Relaxed surfaces of CuCd2AlTe4 (I-42m)

Miller indices refer to the conventional cell with roughly a = 6.2 Å, c = 12.7 Å. A slab's termination, or an adsorbate's site, needn't be the most stable one. Unless it was free, the lattice is the bulk crystal's, which may come from another functional.

A (110) slab (3 Al, 6 Cd, 3 Cu and 12 Te atoms), relaxed in r2SCAN+rVV10 with the first 8 atoms held:
24
Lattice="7.6896 0 0 -2.6364 7.2236 0 0 0 25.426" pbc="T T F"
Cd 3.845 0 11.624
Te 3.684 2.802 11.598
Cd -1.318 3.612 11.624
Te -1.479 6.414 11.651
Cu 0 0 13.828
Te 0.091 2.594 13.828
Al 2.527 3.612 13.828
Te 2.648 6.249 13.828
Te 3.5 2.931 6.905
Te -1.551 6.465 7.203
Cd 3.547 0.402 7.838
Cd 5.892 3.754 7.838
Cu 2.69 3.498 9.276
Al 7.666 0.016 9.422
Te 0.168 2.655 9.425
Te 2.617 6.155 9.425
Te -1.406 6.363 15.932
Te 3.737 2.765 15.998
Cd -1.233 3.548 16.153
Cd 1.297 7.165 16.153
Cu 2.148 3.877 17.635
Al 7.34 0.244 17.653
Te 0.064 2.65 18.482
Te 2.586 6.255 18.482

A (101) slab (6 Al, 12 Cd, 6 Cu and 24 Te atoms), relaxed in r2SCAN+rVV10:
48
Lattice="6.2336 0 0 0 14.0593 0 0 0 31.1422" pbc="T T F"
Te 1.117 5.026 7.628
Te 4.415 11.983 7.764
Cu 6.179 13.508 8.433
Cd 2.841 3.51 8.954
Te 4.638 7.589 9.027
Cd 5.887 10.033 9.097
Te 1.854 0.739 9.219
Al 0.056 5.711 9.854
Al 3.226 12.678 9.991
Te 4.765 3.726 10.86
Te 1.654 10.722 10.853
Cd 0.081 1.41 11.321
Cd 3.228 8.388 11.298
Te 1.613 6.204 11.965
Te 4.794 13.226 12.04
Cu 3.151 4.274 12.807
Cu 0.065 11.263 12.83
Te 1.604 2.323 13.526
Te 4.726 9.324 13.51
Cd 3.159 0.071 14.15
Cd 0.056 7.07 14.125
Te 4.69 4.865 14.816
Te 1.599 11.888 14.813
Al 0.043 2.901 15.58
Al 3.16 9.897 15.562
Te 4.716 0.91 16.329
Te 1.573 7.932 16.326
Cd 3.173 5.728 17.017
Cd 0.042 12.727 16.993
Te 1.61 3.474 17.632
Te 4.721 10.475 17.616
Cu 3.182 1.535 18.312
Cu 0.034 8.524 18.335
Te 1.677 13.631 19.102
Te 4.73 6.594 19.177
Cd 0.111 4.41 19.844
Cd 3.198 11.387 19.821
Te 4.771 2.076 20.289
Te 1.648 9.071 20.283
Al 0.109 0.12 21.151
Al 3.173 7.086 21.288
Te 4.971 12.058 21.923
Cd 2.77 2.765 22.045
Te 1.522 5.208 22.115
Cd 5.958 9.288 22.188
Cu 3.062 13.348 22.709
Te 1.299 0.814 23.378
Te 4.233 7.772 23.514

A (102) slab (5 Al, 10 Cd, 5 Cu and 20 Te atoms), relaxed in r2SCAN+rVV10:
40
Lattice="6.2336 0 0 0 17.7267 0 0 0 23.4989" pbc="T T F"
Te 1.651 13.157 6.89
Te 1.677 4.242 7.118
Te 1.426 0.094 7.207
Te 1.353 8.957 7.233
Cd 2.773 15.445 7.834
Cd 2.745 6.709 7.912
Cu 2.656 11.061 7.852
Al 2.76 2.084 8.027
Te 4.75 11.019 9.302
Cd 0.279 13.253 9.286
Te 4.829 2.024 9.547
Cd 0.091 4.424 9.481
Al 0.078 8.917 9.487
Cu 0.244 17.666 9.509
Te 4.877 15.607 9.627
Te 4.785 6.749 9.734
Te 1.642 8.8 11.646
Cd 3.22 11.147 11.609
Cu 3.141 6.671 11.749
Al 3.318 15.535 11.749
Te 1.65 17.607 11.689
Te 1.65 13.462 11.81
Cd 3.22 2.195 11.89
Te 1.642 4.543 11.853
Te 4.785 6.593 13.765
Te 4.877 15.462 13.871
Al 0.078 4.426 14.012
Cd 0.091 8.919 14.018
Te 4.829 11.319 13.952
Cu 0.244 13.403 13.99
Cd 0.279 0.09 14.213
Te 4.75 2.323 14.197
Al 2.76 11.259 15.471
Cu 2.656 2.281 15.647
Cd 2.745 6.634 15.587
Cd 2.773 15.625 15.665
Te 1.353 4.385 16.266
Te 1.426 13.249 16.292
Te 1.677 9.1 16.381
Te 1.651 0.186 16.609

A (001) slab (2 Al, 4 Cd, 2 Cu and 8 Te atoms), relaxed in r2SCAN+rVV10:
16
Lattice="6.2336 0 0 0 6.2336 0 0 0 26.9818" pbc="T T F"
Cd 0 3.117 8.716
Te 4.343 1.313 8.828
Te 1.89 4.921 8.828
Cu 0 0 10.191
Al 3.117 3.117 10.367
Te 1.455 1.577 11.754
Te 4.779 4.656 11.754
Cd 3.117 0 13.367
Cd 0 3.117 13.615
Te 4.572 1.539 15.227
Te 1.662 4.694 15.227
Al 0 0 16.615
Cu 3.117 3.117 16.791
Te 1.227 1.804 18.154
Te 5.007 4.43 18.154
Cd 3.117 0 18.266
